Relaxed structures from a DFT study of Bi at the coincidence interface of Cu(111) with bcc Ta(110)

They can include metastable forms and reference structures, such as a clean host or a free molecule. Learned potentials proposed many of the starting structures, and made any amorphous part.

A periodic cell (BiCu97Ta40), relaxed in r2SCAN with the first 24 atoms held:
138
Lattice="7.5846 4.379 0 -2.5282 8.7579 0 0.9129 1.7468 23.9855" pbc="T T T"
Ta 0.338 3.872 20.048
Ta 3.619 4.77 20.002
Ta 6.896 5.652 20.015
Ta 4.634 7.392 20.05
Ta -0.975 8.268 20.037
Ta 0.043 10.903 19.997
Ta 3.338 11.817 20.033
Ta 1.357 6.507 20.109
Ta 2.33 9.189 20.098
Ta 5.619 10.016 20.083
Cu 1.108 2.26 22.237
Cu 2.27 4.449 22.222
Cu 5.094 4.63 22.236
Cu 1.385 11.192 22.22
Cu 3.554 6.615 22.31
Cu 6.22 6.824 22.319
Cu 0.084 9.008 22.298
Cu 5.026 13.202 22.303
Cu 4.904 8.844 22.408
Cu 3.815 10.988 22.425
Cu 6.289 11.154 22.401
Cu 7.389 9.021 22.455
Cu 1.112 6.769 22.619
Cu 2.482 8.844 22.604
Cu 2.803 2.073 0.327
Cu 0.246 2.027 0.397
Cu 4.061 4.229 0.386
Cu 6.585 4.218 0.376
Cu -0.979 8.654 0.365
Cu 2.8 10.793 0.403
Cu 5.346 10.819 0.446
Cu 1.518 4.191 0.489
Cu 2.797 6.359 0.539
Cu 5.306 6.402 0.487
Cu 1.521 8.635 0.496
Cu 4.067 8.578 0.498
Cu -1.036 4.228 0.58
Cu 0.24 6.446 0.598
Cu 1.544 1.315 2.443
Cu 0.26 3.473 2.53
Cu 2.814 3.489 2.477
Cu 5.335 3.483 2.452
Cu 4.053 5.652 2.524
Cu 6.598 5.667 2.469
Cu 2.752 7.849 2.535
Cu 4.04 10.037 2.498
Cu 1.52 10.072 2.495
Cu 5.328 12.252 2.464
Cu -1.039 5.67 2.596
Cu 1.505 5.654 2.575
Cu 5.286 7.84 2.562
Cu 0.232 7.887 2.562
Cu 0.277 0.55 4.506
Cu 1.557 2.761 4.52
Cu 4.071 2.75 4.542
Cu 5.324 4.926 4.514
Cu 6.572 7.115 4.548
Cu 4.053 11.459 4.508
Cu 0.23 4.917 4.621
Cu 2.783 4.934 4.583
Cu -1.043 7.11 4.625
Cu 1.469 7.106 4.615
Cu 3.986 7.116 4.57
Cu 0.244 9.323 4.582
Cu 2.752 9.286 4.574
Cu 5.27 9.275 4.628
Cu 0.332 2.036 6.495
Cu 5.227 6.415 6.511
Cu 4.055 12.847 6.479
Cu 2.814 2.011 6.612
Cu 1.514 4.208 6.636
Cu 4.048 4.196 6.596
Cu 2.778 10.701 6.6
Cu 0.209 6.357 6.706
Cu 2.72 6.378 6.674
Cu -1.018 8.546 6.663
Cu 1.481 8.532 6.666
Cu 3.982 8.539 6.709
Cu 6.547 8.555 6.671
Cu 5.278 10.698 6.697
Bi 6.568 5.609 8.63
Cu 2.711 12.044 8.623
Cu 0.298 3.545 8.728
Cu 2.763 3.498 8.652
Cu 3.928 5.672 8.703
Cu 1.512 9.918 8.68
Cu -0.911 10.049 8.675
Cu -1.014 5.619 8.808
Cu 1.478 5.658 8.806
Cu 0.226 7.793 8.782
Cu 5.254 7.924 8.786
Cu 3.986 9.962 8.833
Cu 5.313 12.061 8.772
Cu 2.736 7.792 8.869
Cu 1.375 11.366 10.606
Cu 5.2 4.663 10.73
Cu 1.545 2.768 10.803
Cu 2.852 4.988 10.844
Cu 0.08 9.289 10.772
Cu 0.249 4.81 10.931
Cu 6.639 6.99 10.902
Cu -1.098 7.117 10.889
Cu 4.189 7.137 10.945
Cu 5.361 9.315 10.94
Cu 3.877 11.332 10.95
Cu 5.22 13.575 10.938
Cu 1.39 7.002 11.004
Cu 2.586 9.172 11.011
Ta 5.331 5.335 13.145
Ta 1.821 11.399 13.104
Ta 0.944 1.725 13.152
Ta 1.931 4.347 13.167
Ta -0.27 6.143 13.208
Ta 2.949 6.965 13.211
Ta 6.285 7.955 13.212
Ta 0.769 8.746 13.181
Ta 3.988 9.592 13.216
Ta 5.012 12.211 13.196
Ta 3.627 4.794 15.419
Ta 6.915 5.687 15.442
Ta 0.096 10.922 15.403
Ta 3.366 11.811 15.448
Ta 0.346 3.93 15.472
Ta 1.351 6.549 15.501
Ta 4.618 7.424 15.482
Ta -0.924 8.297 15.455
Ta 2.358 9.179 15.492
Ta 5.638 10.054 15.491
Ta 0.966 1.718 17.731
Ta 1.975 4.349 17.746
Ta 5.253 5.225 17.732
Ta 1.711 11.354 17.731
Ta -0.302 6.092 17.811
Ta 2.973 6.98 17.797
Ta 6.266 7.849 17.778
Ta 0.708 8.723 17.783
Ta 3.985 9.608 17.803
Ta 5.006 12.228 17.76

A periodic cell (BiCu97Ta40), relaxed in r2SCAN with the first 24 atoms held:
138
Lattice="7.5846 4.379 0 -2.5282 8.7579 0 0.9129 1.7468 23.9855" pbc="T T T"
Ta 0.338 3.872 20.048
Ta 3.619 4.77 20.002
Ta 6.896 5.652 20.015
Ta 4.634 7.392 20.05
Ta -0.975 8.268 20.037
Ta 0.043 10.903 19.997
Ta 3.338 11.817 20.033
Ta 1.357 6.507 20.109
Ta 2.33 9.189 20.098
Ta 5.619 10.016 20.083
Cu 1.108 2.26 22.237
Cu 2.27 4.449 22.222
Cu 5.094 4.63 22.236
Cu 1.385 11.192 22.22
Cu 3.554 6.615 22.31
Cu 6.22 6.824 22.319
Cu 0.084 9.008 22.298
Cu 5.026 13.202 22.303
Cu 4.904 8.844 22.408
Cu 3.815 10.988 22.425
Cu 6.289 11.154 22.401
Cu 7.389 9.021 22.455
Cu 1.112 6.769 22.619
Cu 2.482 8.844 22.604
Cu 2.823 2.082 0.325
Cu 0.263 2.035 0.404
Cu 4.08 4.238 0.393
Cu 6.604 4.231 0.387
Cu -0.954 8.665 0.364
Cu 2.823 10.808 0.405
Cu 5.371 10.836 0.444
Cu 1.537 4.199 0.487
Cu 2.822 6.371 0.538
Cu 5.326 6.411 0.497
Cu 1.549 8.643 0.491
Cu 4.094 8.595 0.499
Cu -1.013 4.234 0.584
Cu 0.263 6.453 0.589
Cu 1.579 1.329 2.446
Cu 0.293 3.488 2.539
Cu 2.841 3.495 2.477
Cu 5.371 3.505 2.468
Cu 4.09 5.669 2.536
Cu 6.63 5.689 2.497
Cu 0.284 7.899 2.543
Cu 2.808 7.868 2.533
Cu 1.564 10.085 2.48
Cu 4.087 10.074 2.501
Cu 5.37 12.279 2.472
Cu -0.993 5.694 2.584
Cu 1.546 5.669 2.562
Cu 5.327 7.863 2.573
Cu 0.322 0.585 4.536
Cu 1.577 2.765 4.542
Cu 4.114 2.759 4.529
Cu 0.3 9.342 4.546
Cu 4.112 11.523 4.542
Cu 0.287 4.948 4.612
Cu 2.828 4.93 4.565
Cu 5.375 4.953 4.55
Cu -0.968 7.148 4.607
Cu 1.551 7.127 4.594
Cu 4.075 7.126 4.597
Cu 6.618 7.148 4.585
Cu 2.83 9.321 4.555
Cu 5.346 9.331 4.61
Cu 0.317 2.037 6.592
Cu 2.832 2.028 6.585
Cu 1.562 4.209 6.623
Cu 4.118 4.193 6.577
Cu 6.653 4.213 6.58
Cu 2.824 6.343 6.62
Cu 5.374 6.405 6.626
Cu -0.961 8.599 6.643
Cu 1.54 8.593 6.591
Cu 4.122 8.59 6.635
Cu 2.857 10.761 6.587
Cu 0.296 6.393 6.69
Cu 6.625 8.598 6.684
Cu 5.368 10.78 6.677
Cu 2.836 3.503 8.626
Cu 6.686 5.649 8.616
Cu 1.52 10.095 8.629
Cu 2.885 12.192 8.585
Cu 0.343 3.442 8.701
Cu 4.198 5.557 8.665
Cu -0.97 10.066 8.674
Cu 5.336 12.229 8.732
Cu 1.51 5.542 8.816
Cu -0.951 5.658 8.803
Cu 0.187 7.85 8.754
Cu 5.507 7.838 8.809
Cu 4.156 10.09 8.774
Bi 2.843 7.795 8.977
Cu 5.501 4.851 10.611
Cu 1.582 11.553 10.562
Cu 1.715 2.837 10.792
Cu 6.819 6.977 10.786
Cu 0.216 9.413 10.752
Cu 5.378 13.636 10.794
Cu 0.305 4.792 10.913
Cu 3.065 5.042 10.922
Cu -1.042 7.187 10.873
Cu 3.969 11.389 10.909
Cu 5.439 9.388 10.966
Cu 1.364 6.957 11.135
Cu 4.431 7.17 11.146
Cu 2.598 9.262 11.194
Ta 0.941 1.737 13.115
Ta 5.199 5.244 13.117
Ta 1.708 11.327 13.093
Ta 1.913 4.367 13.154
Ta -0.348 6.102 13.204
Ta 6.255 7.876 13.177
Ta 0.68 8.701 13.198
Ta 4.993 12.254 13.162
Ta 2.941 6.994 13.254
Ta 4.039 9.615 13.261
Ta 3.59 4.777 15.422
Ta 6.883 5.669 15.415
Ta 0.06 10.911 15.406
Ta 3.339 11.802 15.428
Ta 0.316 3.912 15.455
Ta 1.316 6.539 15.501
Ta 4.609 7.408 15.487
Ta -0.964 8.291 15.463
Ta 2.337 9.172 15.496
Ta 5.624 10.044 15.507
Ta 0.952 1.714 17.727
Ta 1.963 4.344 17.741
Ta 5.237 5.217 17.727
Ta 1.698 11.346 17.727
Ta -0.315 6.085 17.811
Ta 2.964 6.978 17.801
Ta 6.256 7.838 17.775
Ta 0.693 8.717 17.787
Ta 3.977 9.606 17.807
Ta 4.99 12.231 17.758

A periodic cell (BiCu97Ta40), relaxed in r2SCAN with the first 24 atoms held:
138
Lattice="7.5846 4.379 0 -2.5282 8.7579 0 0.9129 1.7468 23.9855" pbc="T T T"
Ta 0.338 3.872 20.048
Ta 3.619 4.77 20.002
Ta 6.896 5.652 20.015
Ta 4.634 7.392 20.05
Ta -0.975 8.268 20.037
Ta 0.043 10.903 19.997
Ta 3.338 11.817 20.033
Ta 1.357 6.507 20.109
Ta 2.33 9.189 20.098
Ta 5.619 10.016 20.083
Cu 1.108 2.26 22.237
Cu 2.27 4.449 22.222
Cu 5.094 4.63 22.236
Cu 1.385 11.192 22.22
Cu 3.554 6.615 22.31
Cu 6.22 6.824 22.319
Cu 0.084 9.008 22.298
Cu 5.026 13.202 22.303
Cu 4.904 8.844 22.408
Cu 3.815 10.988 22.425
Cu 6.289 11.154 22.401
Cu 7.389 9.021 22.455
Cu 1.112 6.769 22.619
Cu 2.482 8.844 22.604
Cu 2.807 2.108 0.325
Cu 0.249 2.063 0.409
Cu 4.061 4.264 0.39
Cu 6.589 4.256 0.383
Cu -0.97 8.693 0.363
Cu 2.806 10.831 0.401
Cu 5.353 10.862 0.439
Cu 1.52 4.228 0.494
Cu 2.806 6.4 0.546
Cu 5.31 6.435 0.497
Cu 4.077 8.619 0.5
Cu 1.533 8.667 0.489
Cu -1.032 4.259 0.581
Cu 0.244 6.482 0.587
Cu 1.552 1.379 2.453
Cu 0.263 3.539 2.544
Cu 2.809 3.547 2.478
Cu 5.338 3.55 2.458
Cu 4.061 5.713 2.537
Cu 6.603 5.732 2.496
Cu 2.775 7.917 2.541
Cu 0.252 7.953 2.546
Cu 1.532 10.132 2.482
Cu 4.052 10.118 2.494
Cu 5.338 12.325 2.469
Cu -1.03 5.742 2.575
Cu 1.512 5.725 2.567
Cu 5.297 7.907 2.57
Cu 0.287 0.649 4.537
Cu 4.058 2.836 4.522
Cu 5.334 5.01 4.543
Cu 4.066 11.585 4.528
Cu 1.536 2.838 4.55
Cu 0.234 5.025 4.606
Cu 2.776 5.015 4.569
Cu -1.009 7.221 4.595
Cu 1.503 7.208 4.609
Cu 4.029 7.182 4.588
Cu 6.577 7.206 4.579
Cu 0.267 9.413 4.574
Cu 2.78 9.388 4.565
Cu 5.289 9.387 4.602
Cu 0.272 2.121 6.59
Cu 2.78 2.121 6.614
Cu 1.501 4.315 6.612
Cu 4.034 4.307 6.57
Cu 6.603 4.292 6.574
Cu 5.313 6.472 6.602
Cu 4.026 8.612 6.63
Cu 2.759 10.871 6.556
Cu 5.333 10.873 6.621
Cu 0.242 6.494 6.696
Cu 2.749 6.48 6.653
Cu -0.996 8.687 6.656
Cu 1.51 8.667 6.674
Cu 6.564 8.678 6.66
Cu 2.753 3.618 8.633
Cu 5.254 3.641 8.577
Cu 6.615 5.75 8.594
Cu 4.025 5.795 8.639
Cu 1.476 1.412 8.703
Cu 0.28 3.573 8.668
Cu 5.39 7.844 8.732
Cu 1.378 10.137 8.706
Cu 5.343 12.395 8.735
Cu 1.52 5.731 8.759
Cu -0.901 5.76 8.824
Cu 0.234 7.953 8.793
Cu 2.692 7.824 8.864
Bi 4.017 10.09 8.955
Cu 5.328 5.071 10.533
Cu 3.956 2.964 10.64
Cu 6.706 7.148 10.72
Cu 1.568 2.897 10.779
Cu 2.927 5.192 10.84
Cu 0.107 9.529 10.814
Cu 5.194 13.735 10.85
Cu 0.356 4.935 10.865
Cu -1.035 7.347 10.934
Cu 1.413 7.129 10.962
Cu 4.262 7.355 10.982
Cu 2.503 9.302 11.145
Cu 5.536 9.526 11.142
Cu 3.781 11.605 11.161
Ta 0.967 1.69 13.13
Ta 1.972 4.301 13.133
Ta 5.271 5.161 13.072
Ta 1.732 11.264 13.146
Ta -0.28 6.047 13.199
Ta 2.96 6.925 13.186
Ta 6.243 7.815 13.169
Ta 0.705 8.651 13.196
Ta 5.094 12.187 13.243
Ta 4.005 9.558 13.266
Ta 0.336 3.873 15.444
Ta 3.624 4.737 15.407
Ta 6.899 5.632 15.408
Ta 0.074 10.874 15.427
Ta 1.353 6.492 15.487
Ta 4.618 7.362 15.464
Ta -0.922 8.25 15.489
Ta 2.352 9.123 15.5
Ta 5.647 9.995 15.505
Ta 3.368 11.758 15.458
Ta 0.957 1.701 17.73
Ta 1.973 4.328 17.74
Ta 5.248 5.2 17.72
Ta 1.706 11.331 17.741
Ta -0.3 6.063 17.812
Ta 2.978 6.957 17.785
Ta 6.26 7.822 17.765
Ta 0.706 8.698 17.79
Ta 3.987 9.587 17.813
Ta 5.005 12.21 17.768

A slab (BiCu98Ta40), relaxed in r2SCAN with the first 24 atoms held:
139
Lattice="7.5846 4.379 0 -2.5282 8.7579 0 0 0 34.55" pbc="T T F"
Ta 2.571 2.145 13.294
Ta 0.338 3.872 13.345
Ta 3.619 4.77 13.299
Ta 6.896 5.652 13.312
Ta 4.634 7.392 13.348
Ta -0.975 8.268 13.334
Ta 3.338 11.817 13.331
Ta 1.357 6.507 13.406
Ta 2.33 9.189 13.396
Ta 5.619 10.016 13.38
Cu 1.108 2.26 15.534
Cu 3.913 2.434 15.518
Cu 2.27 4.449 15.52
Cu 5.094 4.63 15.534
Cu 7.554 4.444 15.601
Cu 3.554 6.615 15.607
Cu 6.22 6.824 15.617
Cu 0.084 9.008 15.596
Cu -1.296 6.775 15.698
Cu 4.904 8.844 15.705
Cu 3.815 10.988 15.722
Cu -0.196 4.642 15.753
Cu 1.112 6.769 15.916
Cu 2.482 8.844 15.901
Bi 6.89 5.644 4.198
Ta 1.034 1.731 6.45
Ta 4.209 2.54 6.508
Ta 1.986 4.374 6.509
Ta 5.162 5.183 6.451
Ta -0.334 6.077 6.486
Ta 2.956 6.985 6.52
Ta 6.254 7.81 6.46
Ta 0.711 8.686 6.518
Ta 4.004 9.594 6.487
Ta 5.001 12.24 6.46
Ta 2.592 2.14 8.729
Ta 0.312 3.909 8.716
Ta 3.603 4.777 8.73
Ta 6.891 5.649 8.671
Ta 1.318 6.524 8.744
Ta 4.611 7.413 8.73
Ta -0.942 8.26 8.728
Ta 2.351 9.15 8.742
Ta 5.627 10.026 8.725
Ta 3.356 11.766 8.712
Ta 0.956 1.704 11.02
Ta 4.237 2.579 11.036
Ta 1.957 4.341 11.039
Ta 5.24 5.214 11.022
Ta 4.999 12.222 11.05
Ta -0.319 6.074 11.091
Ta 2.969 6.975 11.076
Ta 6.255 7.831 11.06
Ta 0.699 8.702 11.075
Ta 3.989 9.599 11.084
Cu 3.726 3.844 17.624
Cu -0.076 1.615 17.683
Cu 2.477 1.67 17.66
Cu 1.169 3.799 17.704
Cu 6.256 3.813 17.702
Cu 4.982 6.001 17.691
Cu -1.31 8.218 17.736
Cu 2.443 5.965 17.789
Cu 3.728 8.139 17.84
Cu 6.231 8.173 17.793
Cu 2.458 10.407 17.786
Cu 5.001 10.359 17.796
Cu -0.106 5.995 17.875
Cu 1.171 8.217 17.881
Cu 1.206 0.914 19.778
Cu -0.06 3.079 19.809
Cu 2.473 3.102 19.762
Cu 4.987 3.107 19.794
Cu 3.735 5.273 19.797
Cu 6.262 5.281 19.781
Cu 1.183 9.68 19.844
Cu 3.709 9.65 19.847
Cu 4.984 11.851 19.805
Cu -1.353 5.256 19.877
Cu 1.192 5.259 19.85
Cu 2.447 7.449 19.873
Cu 4.989 7.444 19.851
Cu -0.092 7.467 19.877
Cu 1.206 2.369 21.861
Cu 3.725 2.378 21.875
Cu -0.074 4.544 21.906
Cu 2.466 4.551 21.878
Cu 4.996 4.56 21.868
Cu 7.521 4.559 21.862
Cu -1.351 6.739 21.907
Cu 1.182 6.734 21.917
Cu 3.72 6.733 21.902
Cu 6.258 6.739 21.886
Cu -0.077 8.939 21.895
Cu 2.447 8.931 21.906
Cu 4.972 8.922 21.912
Cu 3.718 11.126 21.88
Cu -0.062 1.63 23.94
Cu 2.461 1.635 23.946
Cu 1.198 3.817 23.949
Cu 3.728 3.823 23.945
Cu 6.254 3.822 23.94
Cu -0.079 6.004 23.968
Cu 2.455 6.003 23.961
Cu 4.989 6.006 23.953
Cu -1.338 8.199 23.954
Cu 1.186 8.196 23.965
Cu 3.713 8.192 23.966
Cu 6.246 8.193 23.962
Cu 2.455 10.39 23.952
Cu 4.976 10.384 23.962
Cu 1.194 0.904 26.007
Cu -0.071 3.091 26.009
Cu 2.459 3.094 26.008
Cu 4.987 3.094 26.006
Cu -1.342 5.278 26.021
Cu 1.189 5.279 26.016
Cu 3.721 5.282 26.013
Cu 6.252 5.282 26.005
Cu -0.077 7.469 26.02
Cu 2.451 7.468 26.02
Cu 4.981 7.469 26.018
Cu 1.19 9.661 26.014
Cu 3.715 9.659 26.017
Cu 4.982 11.85 26.012
Cu 1.193 2.366 28.049
Cu 4.985 4.555 28.049
Cu 7.512 4.555 28.049
Cu 3.72 2.366 28.051
Cu -0.075 4.553 28.057
Cu 2.455 4.554 28.053
Cu -1.34 6.744 28.059
Cu 1.188 6.743 28.061
Cu 3.717 6.743 28.059
Cu 6.248 6.744 28.052
Cu -0.074 8.934 28.056
Cu 2.452 8.933 28.06
Cu 4.98 8.932 28.06
Cu 3.718 11.123 28.054

A slab (BiCu97Ta40), relaxed in r2SCAN with the first 24 atoms held:
138
Lattice="7.5846 4.379 0 -2.5282 8.7579 0 0 0 34.55" pbc="T T F"
Ta 2.571 2.145 13.294
Ta 0.338 3.872 13.345
Ta 3.619 4.77 13.299
Ta 6.896 5.652 13.312
Ta 4.634 7.392 13.348
Ta -0.975 8.268 13.334
Ta 3.338 11.817 13.331
Ta 1.357 6.507 13.406
Ta 2.33 9.189 13.396
Ta 5.619 10.016 13.38
Cu 1.108 2.26 15.534
Cu 3.913 2.434 15.518
Cu 2.27 4.449 15.52
Cu 5.094 4.63 15.534
Cu 7.554 4.444 15.601
Cu 3.554 6.615 15.607
Cu 6.22 6.824 15.617
Cu 0.084 9.008 15.596
Cu -1.296 6.775 15.698
Cu 4.904 8.844 15.705
Cu 3.815 10.988 15.722
Cu -0.196 4.642 15.753
Cu 1.112 6.769 15.916
Cu 2.482 8.844 15.901
Ta 0.952 1.708 6.493
Ta 4.237 2.573 6.497
Ta 1.96 4.338 6.499
Ta 5.246 5.204 6.494
Ta -0.319 6.084 6.509
Ta 2.973 6.963 6.508
Ta 6.255 7.835 6.502
Ta 0.695 8.706 6.506
Ta 3.989 9.586 6.51
Ta 5.001 12.213 6.501
Ta 2.593 2.142 8.711
Ta 0.313 3.898 8.725
Ta 3.603 4.772 8.712
Ta 6.891 5.647 8.711
Ta 1.327 6.523 8.744
Ta 4.613 7.4 8.733
Ta -0.943 8.27 8.731
Ta 2.342 9.147 8.742
Ta 5.628 10.024 8.744
Ta 3.356 11.774 8.721
Ta 0.955 1.704 11.03
Ta 4.233 2.577 11.036
Ta 1.962 4.341 11.04
Ta 5.241 5.211 11.033
Ta -0.311 6.076 11.094
Ta 2.967 6.972 11.076
Ta 6.253 7.834 11.064
Ta 0.702 8.704 11.075
Ta 3.982 9.597 11.086
Ta 5.002 12.215 11.053
Cu 3.724 3.844 17.624
Cu -0.077 1.615 17.685
Cu 2.475 1.668 17.663
Cu 1.168 3.797 17.705
Cu 6.255 3.813 17.7
Cu 4.98 5.999 17.691
Cu -1.309 8.218 17.736
Cu 2.441 5.965 17.791
Cu 3.728 8.139 17.841
Cu 6.23 8.171 17.793
Cu 2.455 10.406 17.787
Cu 5 10.359 17.796
Cu -0.105 5.994 17.875
Cu 1.17 8.216 17.88
Cu 1.203 0.913 19.779
Cu -0.064 3.081 19.809
Cu 2.472 3.102 19.762
Cu 4.985 3.108 19.793
Cu 3.734 5.274 19.801
Cu 6.26 5.28 19.78
Cu 1.18 9.678 19.845
Cu 3.707 9.651 19.845
Cu 4.981 11.852 19.805
Cu -1.357 5.258 19.875
Cu 1.192 5.258 19.852
Cu 4.987 7.444 19.853
Cu -0.093 7.466 19.876
Cu 2.446 7.451 19.872
Cu 1.203 2.367 21.855
Cu 3.724 2.373 21.876
Cu -0.076 4.545 21.904
Cu 2.467 4.547 21.882
Cu 4.993 4.559 21.871
Cu 7.516 4.556 21.865
Cu -1.356 6.739 21.909
Cu 1.182 6.732 21.912
Cu 3.716 6.737 21.906
Cu 6.257 6.737 21.883
Cu -0.085 8.935 21.898
Cu 2.443 8.931 21.909
Cu 4.967 8.923 21.913
Cu 3.713 11.125 21.881
Cu -0.068 1.632 23.936
Cu 2.453 1.634 23.941
Cu 1.194 3.816 23.945
Cu 6.249 3.821 23.947
Cu 4.986 6.013 23.949
Cu 3.731 3.82 23.95
Cu -0.083 6.007 23.96
Cu 2.453 6.006 23.958
Cu -1.35 8.198 23.964
Cu 1.178 8.196 23.959
Cu 3.709 8.201 23.975
Cu 6.242 8.195 23.955
Cu 2.453 10.392 23.959
Cu 4.97 10.387 23.969
Cu 1.185 0.901 26.004
Cu -0.076 3.089 25.995
Cu 2.461 3.092 26
Cu 5.001 3.083 26.031
Cu -1.346 5.276 26.015
Cu 1.184 5.278 26
Cu 3.721 5.276 26.005
Cu 6.248 5.278 25.997
Cu -0.087 7.465 26.014
Cu 2.446 7.473 26.012
Cu 4.975 7.473 26.012
Cu 1.188 9.662 26.003
Cu 3.711 9.68 26.046
Cu 4.961 11.837 26.04
Cu 1.185 2.366 28.037
Cu -0.066 4.545 28.041
Cu 2.442 4.554 28.038
Cu 4.962 4.582 28.05
Cu 1.186 6.734 28.047
Cu 3.709 6.732 28.042
Cu 6.247 6.751 28.034
Cu -0.08 8.928 28.036
Cu 3.68 2.363 28.05
Cu 7.52 4.584 28.054
Cu -1.311 6.735 28.065
Cu 2.431 8.898 28.062
Cu 4.993 8.901 28.065
Bi 3.711 11.122 29.061

A slab (BiCu97Ta40), relaxed in r2SCAN with the first 24 atoms held:
138
Lattice="7.5846 4.379 0 -2.5282 8.7579 0 0 0 34.55" pbc="T T F"
Ta 2.571 2.145 13.294
Ta 0.338 3.872 13.345
Ta 3.619 4.77 13.299
Ta 6.896 5.652 13.312
Ta 4.634 7.392 13.348
Ta -0.975 8.268 13.334
Ta 3.338 11.817 13.331
Ta 1.357 6.507 13.406
Ta 2.33 9.189 13.396
Ta 5.619 10.016 13.38
Cu 1.108 2.26 15.534
Cu 3.913 2.434 15.518
Cu 2.27 4.449 15.52
Cu 5.094 4.63 15.534
Cu 7.554 4.444 15.601
Cu 3.554 6.615 15.607
Cu 6.22 6.824 15.617
Cu 0.084 9.008 15.596
Cu -1.296 6.775 15.698
Cu 4.904 8.844 15.705
Cu 3.815 10.988 15.722
Cu -0.196 4.642 15.753
Cu 1.112 6.769 15.916
Cu 2.482 8.844 15.901
Bi 2.344 9.149 4.21
Ta 0.934 1.733 6.505
Ta 4.233 2.558 6.453
Ta 1.974 4.349 6.473
Ta 5.228 5.201 6.471
Ta -0.346 6.053 6.52
Ta 2.972 6.989 6.463
Ta 6.272 7.818 6.514
Ta 0.615 8.684 6.467
Ta 4.069 9.614 6.471
Ta 5.024 12.25 6.512
Ta 2.591 2.157 8.708
Ta 0.321 3.902 8.726
Ta 3.601 4.775 8.693
Ta 6.881 5.649 8.712
Ta 1.327 6.517 8.736
Ta 4.613 7.39 8.731
Ta -0.943 8.276 8.749
Ta 2.342 9.15 8.706
Ta 3.352 11.786 8.712
Ta 5.624 10.023 8.762
Ta 0.957 1.709 11.029
Ta 4.234 2.573 11.033
Ta 1.971 4.344 11.037
Ta 5.231 5.211 11.03
Ta -0.306 6.077 11.093
Ta 2.963 6.979 11.072
Ta 6.25 7.834 11.063
Ta 0.7 8.706 11.065
Ta 3.982 9.596 11.077
Ta 4.995 12.217 11.053
Cu 3.726 3.844 17.625
Cu -0.077 1.615 17.683
Cu 2.477 1.67 17.659
Cu 1.17 3.799 17.704
Cu 6.255 3.814 17.703
Cu 4.982 6.002 17.689
Cu -1.31 8.219 17.737
Cu 2.444 5.966 17.79
Cu 3.728 8.141 17.841
Cu 6.232 8.174 17.793
Cu 2.457 10.407 17.788
Cu 5 10.359 17.796
Cu -0.106 5.995 17.876
Cu 1.171 8.217 17.882
Cu 1.206 0.914 19.778
Cu -0.06 3.08 19.806
Cu 2.474 3.102 19.763
Cu 4.988 3.108 19.798
Cu 1.193 5.26 19.85
Cu 3.738 5.275 19.797
Cu 6.262 5.281 19.782
Cu 1.182 9.681 19.845
Cu 4.983 11.851 19.807
Cu -1.354 5.257 19.877
Cu 4.989 7.446 19.851
Cu -0.093 7.467 19.878
Cu 2.447 7.451 19.874
Cu 3.708 9.652 19.851
Cu 1.207 2.368 21.859
Cu 3.726 2.376 21.879
Cu -0.072 4.543 21.902
Cu 2.47 4.551 21.876
Cu 4.997 4.56 21.872
Cu 7.52 4.557 21.863
Cu -1.352 6.736 21.91
Cu 1.183 6.733 21.916
Cu 3.722 6.736 21.902
Cu 6.26 6.74 21.882
Cu -0.079 8.937 21.896
Cu 2.445 8.932 21.91
Cu 4.972 8.924 21.915
Cu 3.718 11.127 21.89
Cu -0.064 1.63 23.935
Cu 2.46 1.631 23.945
Cu 1.203 3.817 23.942
Cu 3.733 3.82 23.946
Cu 6.254 3.82 23.952
Cu -0.08 6.001 23.964
Cu 2.459 6.005 23.956
Cu 4.992 6.01 23.951
Cu -1.345 8.194 23.955
Cu 1.182 8.196 23.965
Cu 3.712 8.2 23.968
Cu 6.248 8.196 23.959
Cu 2.457 10.391 23.964
Cu 4.972 10.386 23.976
Cu 1.194 0.9 25.995
Cu -0.067 3.093 25.998
Cu 2.462 3.095 25.997
Cu 5.005 3.086 26.043
Cu -1.351 5.284 26.02
Cu 1.19 5.282 26.007
Cu 3.721 5.279 26.002
Cu 6.253 5.277 26.004
Cu -0.082 7.472 26.009
Cu 2.453 7.469 26.012
Cu 4.979 7.473 26.006
Cu 1.2 9.666 26.014
Cu 3.714 9.684 26.057
Cu 4.96 11.84 26.05
Cu 1.19 2.375 28.047
Cu 3.698 2.364 28.02
Cu 2.458 4.553 28.046
Cu 4.974 4.579 28.018
Cu 7.526 4.58 28.019
Cu -1.316 6.744 28.028
Cu 2.437 8.912 28.031
Cu 4.994 8.911 28.03
Cu -0.074 4.554 28.05
Cu 1.192 6.735 28.061
Cu 3.714 6.75 28.057
Cu 6.251 6.741 28.05
Cu -0.076 8.933 28.053
